Relaxed crystal structures

LuMn5Al7 (Imm2), relaxed in r2SCAN:
{"group": "Imm2", "cell": {"a": 5.139, "b": 8.809, "c": 8.816}, "sites": [["Lu", "2a", 0, 0, 0], ["Mn", "2b", 0, 0.5, 0.2648], ["Mn", "8e", 0.2448, 0.2485, 0.748], ["Al", "2a", 0, 0, 0.3369], ["Al", "2a", 0, 0, 0.6494], ["Al", "2b", 0, 0.5, 0.7223], ["Al", "4d", 0, 0.2863, 0.4926], ["Al", "4d", 0, 0.3428, 0.0023]]}

TiMn6Al5 (Immm), relaxed in r2SCAN:
{"group": "Immm", "cell": {"a": 4.177, "b": 5.876, "c": 12.579}, "sites": [["Ti", "2a", 0, 0, 0], ["Mn", "4h", 0, 0.2421, 0.5], ["Mn", "8l", 0, 0.255, 0.1706], ["Al", "2d", 0.5, 0, 0.5], ["Al", "4i", 0, 0, 0.3341], ["Al", "4j", 0.5, 0, 0.1615]]}
